Relaxed point defects in Pb2La2O7 (Fd-3m)

Each is one defect in a periodic cell, named by the atoms that it adds and removes. Nearby atoms may have rearranged, and its site needn't be the most stable one. Unless it was free, the lattice is the bulk crystal's, which may come from another functional.

La in place of one O atom (La17O55Pb16, charge +1), loosely relaxed in r2SCAN:
88
Lattice="0 11.0111 0 -11.0111 0 0 0 0 11.0111" pbc="T T T"
La -2.752 2.797 0.046
Pb -5.463 5.466 0.057
La -0.041 5.505 0.06
Pb -8.345 2.973 0.248
O -1.517 9.647 0.98
O -6.773 4.217 1.228
O -6.486 6.909 1.344
O -9.812 9.952 1.283
O -4.192 1.374 1.374
O -0.972 1.406 1.41
O -4.054 4.561 1.401
O -9.606 6.905 1.369
O -1.697 6.878 1.406
O -4.049 9.155 1.351
O -6.746 9.736 1.429
O -9.787 4.036 1.559
O -1.476 4.121 1.839
La -10.968 8.334 2.726
Pb -5.551 8.344 2.678
La -2.751 0.044 2.797
Pb -0.064 2.839 2.84
La -8.283 5.554 2.836
Pb -2.755 5.575 2.804
La -5.376 2.886 2.887
Pb -8.341 0.246 2.971
O -4.167 6.938 3.707
O -9.783 1.557 4.031
O -4.551 9.702 4.05
O -1.473 1.835 4.125
O -6.884 7.342 4.081
O -1.38 9.665 4.116
O -6.773 1.23 4.222
O -10.053 4.214 4.217
O -6.876 4.197 4.197
O -3.763 4.187 4.188
O -1.398 6.532 4.172
O -9.255 9.704 4.17
O -9.665 6.928 4.518
O -4.053 1.4 4.561
Pb -5.462 0.056 5.467
La -0.041 0.06 5.503
La -5.499 5.528 5.526
Pb -0.017 5.546 5.548
Pb -8.265 8.242 5.459
La -2.736 8.26 5.461
La -8.279 2.837 5.556
Pb -2.755 2.804 5.576
O -6.832 9.608 6.364
O -1.398 4.171 6.538
O -9.614 9.213 6.849
O -4.13 10.02 6.833
O -6.484 1.342 6.914
O -9.608 1.371 6.902
O -1.696 1.406 6.879
O -4.165 3.711 6.94
O -9.665 4.518 6.93
O -7.274 6.869 6.869
O -4.079 6.867 6.862
O -0.978 6.903 6.906
O -1.336 9.632 7.244
O -6.882 4.083 7.342
La -8.176 10.905 7.898
Pb -2.716 11.003 8.136
Pb -8.264 5.459 8.243
La -5.47 8.19 8.19
La -10.967 2.727 8.334
Pb -5.55 2.681 8.344
La -2.74 5.466 8.259
Pb -10.98 8.263 8.261
O -4.049 1.35 9.149
O -9.615 6.851 9.209
O -6.856 9.546 9.543
O -3.591 9.506 9.505
O -1.519 0.982 9.649
O -6.831 6.364 9.608
O -1.337 7.247 9.631
O -9.968 9.623 9.62
O -6.745 1.441 9.743
O -4.55 4.053 9.701
O -1.382 4.119 9.667
O -9.256 4.173 9.707
O -9.81 1.283 9.947
O -4.131 6.834 10.022
La -5.016 10.821 10.82
La -8.174 7.899 10.902
Pb -2.717 8.137 11.005
La -8.181 10.999 10.996
Pb -0.243 10.957 10.956

La in place of one O atom (La17O55Pb16, charge +3), loosely relaxed in r2SCAN:
88
Lattice="0 11.0111 0 -11.0111 0 0 0 0 11.0111" pbc="T T T"
Pb -0.32 0.013 0.009
La -2.766 2.82 0.038
Pb -5.435 5.467 0.032
Pb -2.728 8.156 0.001
La -0.051 5.508 0.054
Pb -8.31 2.952 0.174
O -1.485 9.615 1.032
O -6.806 4.177 1.141
O -6.462 6.913 1.337
O -4.132 9.177 1.321
O -4.195 1.376 1.369
O -1.105 1.433 1.428
O -4.077 4.554 1.411
O -9.606 6.916 1.366
O -1.72 6.885 1.405
O -9.731 3.925 1.51
O -9.815 10.227 1.471
O -6.898 9.849 1.648
O -1.431 4.157 1.812
Pb -5.532 8.311 2.72
La -2.76 0.043 2.814
Pb -0.068 2.814 2.808
La -8.29 5.533 2.837
Pb -2.743 5.566 2.801
La -10.998 8.299 2.757
La -5.372 2.873 2.858
Pb -8.319 0.109 2.979
O -4.148 6.92 3.723
O -9.708 1.49 3.885
O -6.814 1.118 4.125
O -6.888 7.309 4.073
O -4.526 9.679 4.058
O -1.371 9.66 4.13
O -1.42 1.81 4.157
O -10.062 4.176 4.192
O -6.87 4.169 4.169
O -3.732 4.167 4.167
O -1.372 6.536 4.157
O -9.231 9.667 4.188
O -4.083 1.418 4.543
O -9.651 6.898 4.516
Pb -5.433 0.031 5.456
La -0.057 0.051 5.511
La -8.291 2.84 5.523
La -5.474 5.513 5.514
Pb -0.018 5.533 5.542
Pb -8.255 8.194 5.478
La -2.718 8.246 5.479
Pb -2.743 2.801 5.565
O -6.817 9.594 6.335
O -1.374 4.153 6.544
O -4.121 10.007 6.845
O -6.464 1.346 6.868
O -9.601 1.364 6.897
O -1.717 1.402 6.879
O -4.148 3.724 6.919
O -9.651 4.508 6.908
O -7.244 6.864 6.877
O -4.079 6.866 6.863
O -0.965 6.902 6.907
O -9.591 9.202 6.876
O -6.888 4.07 7.3
O -1.318 9.648 7.265
La -8.131 10.885 7.81
Pb -2.727 -0.001 8.149
Pb -8.252 5.454 8.214
La -2.724 5.477 8.247
La -5.433 8.189 8.193
Pb -5.538 2.717 8.304
La -10.985 2.75 8.307
Pb -10.985 8.274 8.279
O -4.123 1.33 9.154
O -9.597 6.861 9.198
O -1.499 1.025 9.616
O -6.817 6.343 9.593
O -6.849 9.566 9.573
O -3.59 9.556 9.552
O -4.534 4.064 9.676
O -1.367 4.129 9.659
O -9.209 4.167 9.699
O -1.321 7.266 9.651
O -9.983 9.685 9.709
O -6.881 1.606 9.796
O -4.12 6.85 10.006
O -9.835 1.445 10.192
La -5.055 10.871 10.849
La -8.144 7.816 10.871
La -8.258 10.929 10.906

La in place of one O atom (La17O55Pb16, charge +5), relaxed in r2SCAN:
88
Lattice="0 11.0111 0 -11.0111 0 0 0 0 11.0111" pbc="T T T"
Pb -0.292 0.031 0.032
La -2.758 2.827 0.027
Pb -5.429 5.473 0.021
La -0.093 5.519 0.041
Pb -2.731 8.167 0.006
O -1.446 9.602 1.034
O -6.828 4.054 1.073
O -6.461 6.898 1.342
O -4.146 9.178 1.339
O -4.169 1.377 1.375
O -1.108 1.42 1.424
O -9.621 3.794 1.425
O -4.098 4.544 1.407
O -9.62 6.883 1.359
O -1.752 6.873 1.395
O -9.744 10.294 1.566
O -1.38 4.156 1.786
O -6.909 9.965 1.76
La -2.761 0.024 2.827
Pb -0.032 2.766 2.768
La -8.285 5.504 2.827
Pb -2.735 5.538 2.79
Pb -5.502 8.275 2.75
La -0.028 8.254 2.766
La -5.356 2.855 2.855
Pb -8.318 10.9 3.156
O -4.139 6.887 3.741
O -9.622 1.424 3.798
O -6.826 1.072 4.054
O -10.06 4.13 4.129
O -3.71 4.144 4.145
O -1.365 6.524 4.135
O -6.913 7.321 4.057
O -1.389 9.642 4.135
O -4.522 9.658 4.086
O -1.381 1.784 4.156
O -6.855 4.16 4.161
O -9.365 9.544 4.27
O -4.098 1.408 4.545
O -9.623 6.826 4.524
Pb -5.43 0.021 5.472
La -0.093 0.04 5.519
La -8.284 2.827 5.506
Pb -2.734 2.79 5.538
La -5.453 5.506 5.507
Pb -0.032 5.51 5.511
Pb -8.269 8.138 5.518
La -2.724 8.235 5.49
O -6.889 9.643 6.29
O -1.365 4.134 6.528
O -9.623 4.523 6.827
O -6.459 1.342 6.899
O -9.619 1.361 6.883
O -1.75 1.396 6.873
O -4.136 3.743 6.889
O -7.177 6.889 6.887
O -4.099 6.883 6.881
O -0.97 6.893 6.895
O -9.575 9.173 6.936
O -4.141 9.999 6.882
O -6.912 4.06 7.321
O -1.314 9.66 7.278
La -8.17 10.883 7.836
Pb -8.268 5.518 8.136
Pb -2.73 0.006 8.165
La -2.726 5.491 8.233
La -5.418 8.214 8.217
Pb -5.502 2.754 8.274
La -0.023 2.764 8.253
Pb -11.009 8.277 8.276
O -4.144 1.342 9.172
O -9.577 6.935 9.168
O -9.363 4.271 9.545
O -1.446 1.031 9.602
O -1.388 4.134 9.641
O -6.886 6.292 9.639
O -6.869 9.63 9.631
O -3.574 9.579 9.577
O -4.521 4.088 9.658
O -1.314 7.279 9.66
O -9.952 9.779 9.778
O -6.91 1.761 9.96
O -4.14 6.882 9.998
O -9.743 1.566 10.293
Pb -8.318 3.156 10.899
La -8.172 7.834 10.879
La -5.029 10.885 10.878
La -8.221 10.994 10.995

La in place of one O atom (La17O55Pb16, charge -1), loosely relaxed in r2SCAN:
88
Lattice="0 11.0111 0 -11.0111 0 0 0 0 11.0111" pbc="T T T"
La -5.535 0.008 0.01
La -11.003 5.476 0.01
Pb -10.893 0.119 0.12
O -1.323 9.689 0.956
O -4.124 4.563 1.243
O -6.448 6.887 1.243
O -3.946 1.277 1.274
O -9.734 7.065 1.275
O -6.835 1.377 1.38
O -9.635 4.176 1.38
O -1.811 6.972 1.383
O -4.039 9.201 1.383
O -0.883 1.482 1.488
O -1.578 4.217 1.53
O -6.795 9.432 1.53
O -9.529 10.128 1.488
O -6.762 4.248 2.145
La -8.456 2.555 2.549
La -5.16 2.73 2.716
Pb -2.799 5.554 2.666
La -8.281 5.851 2.716
Pb -5.457 8.212 2.666
La -0.057 8.315 2.714
La -2.696 10.954 2.713
Pb -0.412 3.041 3.041
Pb -7.971 10.599 3.041
O -4.191 6.82 3.716
O -3.652 4.148 4.149
O -1.4 6.439 4.074
O -6.863 7.358 4.149
O -4.573 9.611 4.074
O -9.629 1.381 4.175
O -1.584 1.531 4.217
O -6.763 2.233 4.235
O -8.778 4.247 4.234
O -9.48 9.427 4.216
O -1.451 9.56 4.158
O -4.138 1.242 4.559
O -9.769 6.872 4.559
La -11 0.011 5.476
La -5.549 5.462 5.465
Pb -0.064 5.509 5.508
La -2.767 8.244 5.51
Pb -5.502 10.948 5.508
Pb -2.806 2.663 5.553
Pb -8.348 8.205 5.553
La -8.283 2.727 5.847
O -1.4 4.071 6.433
O -6.94 9.611 6.432
O -4.189 3.717 6.826
O -7.294 6.821 6.825
O -4.247 6.764 6.764
O -6.452 1.245 6.868
O -9.765 4.559 6.868
O -1.062 6.874 6.88
O -4.136 9.949 6.879
O -1.816 1.38 6.97
O -9.631 9.196 6.97
O -9.733 1.278 7.062
O -1.412 9.599 7.276
O -6.863 4.148 7.364
Pb -5.46 2.662 8.211
La -2.771 5.508 8.248
Pb -8.349 5.551 8.211
La -5.505 8.24 8.246
La -0.062 2.711 8.312
Pb -0.044 8.286 8.288
La -8.3 10.949 8.313
Pb -2.725 10.967 8.288
O -4.04 1.382 9.197
O -9.629 6.972 9.197
O -6.795 1.518 9.423
O -9.493 4.217 9.423
O -4.587 4.068 9.62
O -1.455 4.156 9.558
O -6.943 6.424 9.62
O -1.415 7.274 9.599
O -6.855 9.555 9.557
O -3.737 9.596 9.598
O -1.323 0.957 9.69
O -10.056 9.688 9.69
O -4.14 6.872 9.955
O -9.533 1.478 10.12
Pb -7.98 3.031 10.589
La -2.693 2.713 10.953
Pb -5.512 5.499 10.965
La -8.298 8.319 10.954
Pb -2.728 8.283 10.97

La in place of one O atom (La17O55Pb16, charge -3), loosely relaxed in r2SCAN:
88
Lattice="0 11.0111 0 -11.0111 0 0 0 0 11.0111" pbc="T T T"
Pb -5.565 5.466 0.012
La -0.023 5.513 0.044
La -5.493 0.029 0.083
O -1.427 9.603 0.915
O -3.993 4.587 1.23
O -6.452 7.036 1.225
O -3.738 1.234 1.254
O -0.724 1.445 1.283
O -1.782 6.88 1.271
O -9.737 7.038 1.276
O -4.108 9.218 1.273
O -9.688 9.953 1.258
O -6.803 4.337 1.389
O -6.894 9.554 1.648
O -6.378 1.454 1.703
O -1.53 4.085 1.75
O -9.786 4.252 1.999
La -4.746 2.771 2.724
Pb -2.79 5.622 2.707
Pb -5.451 8.29 2.678
Pb -8.305 10.848 2.708
Pb -0.185 2.839 2.813
La -7.872 2.905 2.826
La -8.176 6.099 2.75
La -0.078 8.294 2.763
La -2.688 10.852 2.751
O -4.528 6.543 3.544
O -1.603 6.785 4.003
O -4.214 9.407 3.985
O -1.416 1.74 4.099
O -9.691 1.97 4.126
O -6.884 7.621 4.159
O -9.406 9.66 4.207
O -1.33 9.661 4.195
O -3.463 4.23 4.258
O -9.759 7.009 4.428
O -3.91 1.217 4.465
O -6.229 2.857 4.465
O -7.871 4.748 4.498
Pb -0.121 5.308 5.302
Pb -5.705 10.939 5.296
La -5.664 5.307 5.444
La -0.002 0.027 5.513
La -2.793 8.241 5.516
Pb -2.81 2.648 5.604
Pb -8.395 8.231 5.573
La -8.187 2.848 5.985
O -1.556 3.954 6.729
O -7.059 9.458 6.716
O -1.029 6.728 6.81
O -7.414 6.754 6.847
O -4.246 6.765 6.791
O -4.273 9.988 6.812
O -1.78 1.237 6.88
O -9.681 1.313 6.939
O -4.278 3.62 6.873
O -9.791 9.218 6.887
O -6.616 1.3 7.003
O -9.724 4.408 6.997
O -1.491 9.52 7.24
O -6.86 4.163 7.508
La -0.084 2.71 8.235
La -2.826 5.429 8.193
Pb -0.103 8.14 8.177
La -5.597 8.205 8.184
La -8.286 10.905 8.234
Pb -2.867 10.906 8.178
Pb -5.557 2.633 8.317
Pb -8.379 5.478 8.305
O -4.13 1.321 9.217
O -9.723 6.846 9.24
O -3.789 9.527 9.534
O -1.505 0.87 9.616
O -1.379 4.153 9.64
O -6.973 6.431 9.646
O -1.462 7.194 9.558
O -10.136 9.489 9.587
O -6.867 9.616 9.645
O -9.801 1.194 9.73
O -6.919 1.632 9.68
O -4.594 4.026 9.673
O -9.371 4.12 9.724
O -4.196 6.806 9.977
Pb -8.496 2.501 10.901
La -2.693 2.693 10.87
Pb -2.807 8.204 10.909
La -8.303 8.291 10.906
Pb -0.058 10.916 10.907

La in place of one O atom (La17O55Pb16, charge +2, atomic moments summing to 0.9 μB), loosely relaxed in r2SCAN:
88
Lattice="0 11.0111 0 -11.0111 0 0 0 0 11.0111" pbc="T T T"
La -2.761 2.814 0.04
Pb -5.444 5.465 0.045
La -0.039 5.508 0.06
Pb -8.32 2.941 0.251
O -1.502 9.624 1.01
O -6.783 4.218 1.192
O -6.464 6.918 1.339
O -4.102 9.173 1.327
O -4.204 1.378 1.366
O -1.07 1.43 1.421
O -4.059 4.557 1.406
O -9.603 6.93 1.368
O -1.71 6.885 1.406
O -9.844 10.149 1.414
O -9.768 4.004 1.543
O -6.845 9.782 1.544
O -1.453 4.143 1.829
La -10.988 8.317 2.744
Pb -5.539 8.326 2.702
La -2.759 0.05 2.802
Pb -0.064 2.83 2.822
La -8.288 5.55 2.835
Pb -2.746 5.572 2.805
La -5.372 2.888 2.868
Pb -8.316 0.143 2.967
O -4.153 6.931 3.716
O -9.739 1.514 3.931
O -4.531 9.69 4.049
O -1.434 1.824 4.15
O -6.882 7.322 4.082
O -1.376 9.668 4.123
O -6.788 1.169 4.161
O -10.056 4.189 4.216
O -6.875 4.183 4.181
O -3.745 4.179 4.18
O -1.379 6.536 4.165
O -9.236 9.677 4.188
O -4.062 1.412 4.543
O -9.659 6.911 4.52
Pb -5.437 0.042 5.451
La -0.046 0.058 5.506
La -8.29 2.839 5.531
La -5.487 5.515 5.522
Pb -8.259 8.209 5.478
La -2.72 8.252 5.47
Pb -2.746 2.803 5.572
Pb -0.015 5.54 5.551
O -6.812 9.594 6.346
O -1.387 4.165 6.543
O -4.12 10.01 6.832
O -6.466 1.349 6.863
O -9.599 1.366 6.893
O -1.706 1.403 6.879
O -4.156 3.714 6.931
O -9.658 4.508 6.928
O -7.26 6.859 6.878
O -4.075 6.864 6.861
O -0.967 6.904 6.91
O -9.597 9.208 6.875
O -6.883 4.074 7.312
O -1.321 9.642 7.26
La -8.126 10.902 7.831
Pb -2.725 11.006 8.14
Pb -8.256 5.444 8.239
La -5.446 8.186 8.191
La -10.971 2.737 8.323
Pb -5.551 2.696 8.321
La -2.727 5.471 8.255
Pb -10.979 8.271 8.28
O -4.097 1.333 9.146
O -9.605 6.851 9.208
O -3.598 9.535 9.531
O -1.526 1.007 9.63
O -6.812 6.354 9.595
O -1.33 7.261 9.642
O -6.854 9.547 9.557
O -6.83 1.496 9.722
O -4.544 4.055 9.688
O -1.368 4.126 9.664
O -9.21 4.159 9.723
O -9.977 9.648 9.694
O -4.122 6.839 10.012
O -9.859 1.37 10.069
La -5.053 10.853 10.83
La -8.14 7.845 10.882
La -8.255 10.954 10.915
Pb -2.727 8.148 11.007
Pb -0.306 11.006 10.996

La in place of one O atom (La17O55Pb16, charge +4, atomic moments summing to 0.8 μB), loosely relaxed in r2SCAN:
88
Lattice="0 11.0111 0 -11.0111 0 0 0 0 11.0111" pbc="T T T"
Pb -0.316 0.026 0.025
La -2.764 2.824 0.034
Pb -5.429 5.469 0.025
La -0.077 5.517 0.045
Pb -2.732 8.163 0.005
O -1.467 9.604 1.041
O -6.815 4.104 1.098
O -6.462 6.896 1.343
O -4.146 9.176 1.328
O -4.184 1.375 1.372
O -1.123 1.429 1.429
O -4.085 4.547 1.411
O -9.613 6.896 1.363
O -1.736 6.88 1.401
O -9.668 3.839 1.457
O -9.785 10.283 1.531
O -6.911 9.901 1.708
O -1.397 4.16 1.797
Pb -5.514 8.285 2.74
La -2.763 0.035 2.823
Pb -0.047 2.784 2.784
La -8.288 5.512 2.833
Pb -2.735 5.55 2.797
La -0.012 8.271 2.764
La -5.361 2.862 2.857
Pb -8.32 10.976 3.084
O -4.14 6.901 3.735
O -9.655 1.452 3.83
O -6.815 1.086 4.078
O -1.366 6.534 4.145
O -6.903 7.312 4.065
O -1.382 9.65 4.135
O -4.521 9.666 4.074
O -1.392 1.791 4.162
O -10.063 4.15 4.155
O -6.859 4.163 4.165
O -3.718 4.155 4.156
O -9.315 9.589 4.243
O -4.089 1.415 4.544
O -9.633 6.852 4.52
Pb -5.429 0.024 5.463
La -0.075 0.042 5.52
La -8.288 2.833 5.509
Pb -2.734 2.796 5.549
La -5.459 5.51 5.512
Pb -0.025 5.521 5.524
Pb -8.263 8.159 5.504
La -2.719 8.24 5.492
O -6.851 9.615 6.314
O -1.367 4.144 6.538
O -6.461 1.348 6.877
O -9.61 1.363 6.891
O -1.733 1.4 6.878
O -4.138 3.737 6.901
O -9.633 4.516 6.856
O -7.203 6.878 6.881
O -4.089 6.876 6.875
O -0.962 6.901 6.903
O -9.576 9.188 6.916
O -4.129 10.003 6.864
O -6.902 4.066 7.308
O -1.315 9.657 7.273
La -8.143 10.886 7.822
Pb -2.731 0.004 8.159
Pb -8.262 5.496 8.164
La -2.722 5.491 8.239
La -5.424 8.202 8.205
Pb -5.516 2.741 8.282
La -0.006 2.762 8.273
Pb -10.995 8.284 8.285
O -4.141 1.333 9.163
O -9.581 6.909 9.181
O -1.473 1.035 9.605
O -1.381 4.133 9.649
O -9.308 4.238 9.598
O -6.848 6.319 9.612
O -6.863 9.603 9.607
O -3.585 9.571 9.568
O -4.525 4.075 9.666
O -1.317 7.273 9.659
O -9.969 9.739 9.751
O -6.903 1.693 9.878
O -4.128 6.866 10.001
O -9.793 1.52 10.266
La -8.152 7.821 10.877
La -5.047 10.879 10.87
Pb -8.316 3.074 10.993
La -8.251 10.963 10.957

La in place of one O atom (La17O55Pb16, charge -2, atomic moments summing to 0.9 μB), loosely relaxed in r2SCAN:
88
Lattice="0 11.0111 0 -11.0111 0 0 0 0 11.0111" pbc="T T T"
Pb -5.556 5.463 0.004
La -0.028 5.512 0.046
La -5.507 11.001 0.047
O -1.387 9.597 0.927
O -3.849 1.259 1.251
O -0.816 1.427 1.284
O -4.01 4.593 1.26
O -1.784 6.878 1.266
O -6.42 7.001 1.255
O -9.738 7.078 1.266
O -4.084 9.226 1.277
O -9.574 10.143 1.298
O -6.78 4.291 1.375
O -6.877 9.503 1.619
O -1.534 4.071 1.737
O -6.561 1.314 1.819
O -9.811 4.282 2.027
La -4.795 2.783 2.739
Pb -2.771 5.61 2.709
La -8.187 6.135 2.746
Pb -5.418 8.272 2.68
La -2.7 10.883 2.721
Pb -0.19 2.806 2.781
La -7.913 2.967 2.82
La -0.084 8.308 2.751
Pb -8.137 10.78 2.821
O -4.446 6.601 3.614
O -9.617 1.755 3.914
O -1.567 6.778 3.99
O -4.261 9.467 3.987
O -1.383 1.763 4.14
O -6.886 7.625 4.146
O -3.484 4.201 4.23
O -9.41 9.649 4.195
O -1.363 9.663 4.171
O -9.755 7.027 4.442
O -3.914 1.228 4.453
O -6.251 2.859 4.477
O -7.879 4.767 4.491
Pb -0.109 5.32 5.311
Pb -5.678 10.945 5.324
La -0.023 0.012 5.511
La -5.663 5.316 5.455
La -2.812 8.221 5.493
Pb -2.814 2.66 5.61
Pb -8.386 8.215 5.588
La -8.173 2.843 5.975
O -1.556 3.968 6.717
O -7.047 9.481 6.663
O -1.027 6.74 6.804
O -4.252 6.765 6.793
O -4.269 9.991 6.816
O -1.79 1.241 6.88
O -9.685 1.327 6.89
O -4.286 3.619 6.876
O -7.4 6.759 6.867
O -9.775 9.225 6.898
O -6.619 1.296 7.006
O -9.711 4.403 6.99
O -1.49 9.52 7.225
O -6.876 4.143 7.51
La -0.093 2.723 8.23
La -2.819 5.437 8.192
Pb -0.108 8.148 8.177
La -5.586 8.201 8.18
La -8.298 10.907 8.225
Pb -2.853 10.903 8.185
Pb -5.556 2.632 8.327
Pb -8.383 5.472 8.315
O -4.14 1.308 9.219
O -9.725 6.853 9.232
O -3.794 9.538 9.549
O -1.506 0.866 9.626
O -1.386 4.154 9.642
O -1.459 7.197 9.556
O -10.13 9.486 9.621
O -6.869 9.616 9.618
O -9.804 1.204 9.697
O -6.913 1.641 9.712
O -4.587 4.026 9.677
O -9.376 4.119 9.73
O -6.982 6.432 9.661
O -4.198 6.812 9.971
Pb -8.521 2.489 10.907
La -2.701 2.691 10.869
Pb -2.795 8.206 10.905
La -8.304 8.302 10.891
Pb -0.039 10.935 10.923

La in place of one Pb atom (La17O56Pb15, charge -1), loosely relaxed in r2SCAN:
88
Lattice="0 11.0111 0 -11.0111 0 0 0 0 11.0111" pbc="T T T"
La -11.009 0.002 0
La -0.001 5.505 0
Pb -2.756 8.255 0.043
La -5.507 11.01 -0.001
O -6.892 4.119 0.972
O -1.449 9.562 1.175
O -9.66 3.685 1.35
O -7.326 1.352 1.35
O -4.167 1.38 1.377
O -1.182 1.45 1.449
O -4.152 4.522 1.39
O -9.634 6.845 1.378
O -1.782 6.835 1.363
O -6.489 6.859 1.39
O -4.175 9.23 1.363
O -9.561 9.83 1.449
O -1.363 4.177 1.782
O -6.834 9.648 1.781
La -5.524 2.744 2.743
La -8.269 5.49 2.741
Pb -0.044 2.756 2.754
Pb -2.761 5.506 2.759
Pb -5.505 8.25 2.759
La -0.003 8.257 2.755
Pb -8.255 10.967 2.754
La -2.754 11.009 2.755
O -9.661 1.35 3.682
O -4.128 6.883 3.751
O -6.892 0.975 4.119
O -10.036 4.12 4.118
O -6.883 4.13 4.126
O -3.751 4.127 4.126
O -1.391 6.486 4.15
O -6.885 7.261 4.125
O -4.525 9.621 4.149
O -1.364 1.782 4.174
O -9.23 9.647 4.175
O -1.379 9.633 4.164
O -4.151 1.391 4.521
O -9.621 6.86 4.522
Pb -5.506 0 5.504
La -8.266 2.745 5.487
Pb -2.761 2.759 5.505
La -5.506 5.506 5.507
Pb 0 5.505 5.504
Pb -8.252 8.25 5.504
La -2.739 8.273 5.516
La -0.004 11.007 5.503
O -1.39 4.149 6.486
O -6.861 9.62 6.486
O -9.633 1.379 6.835
O -1.781 1.364 6.835
O -9.647 9.229 6.835
O -6.489 1.389 6.861
O -4.127 3.75 6.883
O -9.621 4.522 6.86
O -7.261 6.884 6.882
O -4.123 6.885 6.88
O -0.976 6.89 6.891
O -4.121 10.035 6.891
O -6.884 4.127 7.258
O -1.353 9.658 7.325
Pb -5.506 2.76 8.249
Pb -8.251 5.505 8.249
La -8.261 0.002 8.253
Pb -2.756 0.043 8.254
La -11.01 2.75 8.254
La -2.744 5.519 8.269
Pb -10.969 8.255 8.254
La -5.489 8.265 8.266
O -4.176 1.363 9.228
O -9.648 6.835 9.227
O -1.45 1.177 9.561
O -6.836 1.781 9.645
O -9.23 4.176 9.646
O -4.524 4.15 9.618
O -1.376 4.166 9.629
O -6.861 6.487 9.618
O -9.834 9.561 9.561
O -6.846 9.632 9.628
O -1.354 7.324 9.657
O -3.687 9.658 9.657
O -9.562 1.45 9.831
O -4.12 6.891 10.036
Pb -8.256 2.755 10.966
La -2.753 2.756 11.007
Pb -5.506 5.505 11.01
La -8.258 8.256 11.01

Pb in place of one O atom (La16O55Pb17, charge +2), loosely relaxed in r2SCAN:
88
Lattice="0 11.0111 0 -11.0111 0 0 0 0 11.0111" pbc="T T T"
Pb -8.29 0.133 0.032
La -2.783 2.807 0.007
Pb -5.454 5.513 0.028
La -0.023 5.518 0.045
Pb -2.756 8.184 0.002
Pb -8.256 2.985 0.214
O -1.458 9.605 1.04
O -6.782 4.284 1.196
O -4.23 1.391 1.339
O -6.459 7.002 1.315
O -4.162 9.222 1.313
O -1.099 1.423 1.391
O -4.066 4.574 1.383
O -1.74 6.893 1.396
O -9.614 6.962 1.379
O -9.751 3.997 1.519
O -9.788 10.31 1.557
O -1.445 4.13 1.802
O -6.938 9.782 1.879
La -2.775 0.043 2.772
Pb -0.041 2.796 2.769
La -5.369 2.903 2.825
Pb -2.732 5.549 2.788
La -8.277 5.566 2.815
Pb -5.516 8.292 2.755
La -0.028 8.269 2.762
Pb -8.325 10.897 3.091
O -4.132 6.909 3.725
O -9.625 1.428 3.775
O -6.815 1.086 3.953
O -1.374 1.794 4.146
O -6.888 7.298 4.127
O -4.494 9.665 4.08
O -1.399 9.666 4.123
O -10.062 4.113 4.215
O -6.873 4.166 4.157
O -3.728 4.159 4.159
O -1.362 6.519 4.151
O -9.357 9.56 4.279
O -4.082 1.411 4.503
O -9.64 6.854 4.555
Pb -5.447 0.023 5.424
La -0.06 0.031 5.538
La -8.285 2.82 5.494
Pb -2.732 2.782 5.537
La -5.489 5.502 5.519
La -2.715 8.24 5.492
Pb -0.015 5.502 5.55
Pb -8.269 8.16 5.564
O -6.859 9.632 6.325
O -1.39 4.145 6.533
O -6.469 1.377 6.725
O -4.127 10.002 6.835
O -9.605 1.363 6.859
O -1.727 1.385 6.86
O -4.139 3.71 6.902
O -9.646 4.493 6.924
O -4.07 6.845 6.852
O -7.231 6.851 6.914
O -0.956 6.892 6.909
O -9.568 9.194 6.971
O -6.886 4.102 7.254
O -1.322 9.642 7.266
La -8.097 10.965 7.944
La -5.444 8.187 8.196
Pb -2.75 11.006 8.151
La -10.975 2.731 8.311
Pb -5.538 2.726 8.253
Pb -8.255 5.442 8.256
La -2.723 5.471 8.254
Pb -10.991 8.261 8.304
O -4.135 1.331 9.137
O -9.605 6.849 9.228
O -6.864 1.589 9.507
O -6.796 9.526 9.521
O -1.546 1.013 9.616
O -6.852 6.386 9.621
O -1.359 7.265 9.646
O -3.622 9.578 9.571
O -9.228 4.147 9.7
O -4.549 4.089 9.663
O -1.359 4.127 9.657
O -10.042 9.577 9.828
O -9.892 1.311 10.021
O -4.122 6.86 9.994
La -5.186 10.906 10.799
La -8.186 7.997 10.876
Pb -0.31 10.998 10.977
